Relaxed point defects in TaRu2O6 (P42/mnm)

Each is one defect in a periodic cell, named by the atoms that it adds and removes. Nearby atoms may have rearranged, and its site needn't be the most stable one. Unless it was free, the lattice is the bulk crystal's, which may come from another functional.

One O vacancy (O47Ru16Ta8, net moment 0.6 μB), relaxed in r2SCAN:
71
Lattice="9.3487 0 0 0 -9.3487 0 -4.6744 0 -9.065" pbc="T T T"
O 1.441 -7.936 -9.057
O -1.381 -6.053 -9.026
O 3.211 -6.05 -9.032
Ta 0.051 -4.628 -8.907
Ta 4.654 -4.649 -8.933
O 3.834 -8.407 -7.654
Ru -2.365 -7.129 -7.723
O -3.719 -0.843 -7.676
O -0.948 -8.491 -7.648
O -3.725 -5.687 -7.631
O 0.994 -5.669 -7.563
O -0.997 -3.667 -7.586
O 3.682 -3.657 -7.574
O 0.906 -0.932 -7.602
Ru 2.386 -7.055 -7.495
Ru -2.371 -2.275 -7.535
Ru 2.287 -2.301 -7.483
O 6.119 -7.967 -6.106
Ru 0.008 -4.655 -6.088
Ru 4.7 -4.647 -6.095
Ru -0.038 -0.035 -6.057
Ru 4.682 -0.007 -6.07
O 1.393 -8.027 -5.999
O -1.393 -6.079 -6.029
O 3.324 -6.062 -5.991
O 1.383 -3.233 -5.989
O 6.07 -3.207 -6.016
O -1.447 -1.401 -5.996
O 3.253 -1.381 -5.989
Ta -2.32 -6.991 -4.581
Ta 2.329 -7.028 -4.567
O 0.917 -5.615 -4.577
O 5.586 -5.61 -4.565
O 3.743 -3.749 -4.571
O -0.909 -8.425 -4.503
O 3.771 -8.428 -4.53
O -0.927 -3.751 -4.544
O 0.931 -0.906 -4.506
O 5.61 -0.896 -4.499
Ta 2.352 -2.324 -4.417
Ta 7.01 -2.342 -4.408
O 6.067 -7.916 -3.076
O 3.232 -6.098 -3.063
O -1.421 -6.048 -3.099
O 6.009 -3.364 -3.085
O 1.376 -3.34 -3.067
O -1.326 -1.37 -3.058
Ru 0.04 -9.299 -2.954
Ru 4.701 -9.301 -2.965
O 1.432 -7.886 -2.972
Ru -0.009 -4.709 -2.991
Ru 4.61 -4.742 -3
O 3.348 -1.375 -3.045
Ru 2.393 -2.392 -1.554
Ru 7.03 -2.403 -1.607
O 8.412 -8.291 -1.457
Ru 6.966 -6.942 -1.533
O 5.542 -5.597 -1.463
O 3.747 -3.814 -1.468
O 8.419 -3.791 -1.495
O 5.681 -0.975 -1.511
O 1.046 -0.933 -1.462
O 3.691 -8.367 -1.421
O 0.87 -5.619 -1.409
Ru 2.281 -6.984 -1.339
O 7.92 -1.435 -0.051
Ta 9.235 -0.108 -0.139
Ta 4.709 -0.018 -0.101
O 6.095 -3.259 -0.014
O 1.397 -3.25 -0.018
O 3.306 -1.454 -0.034
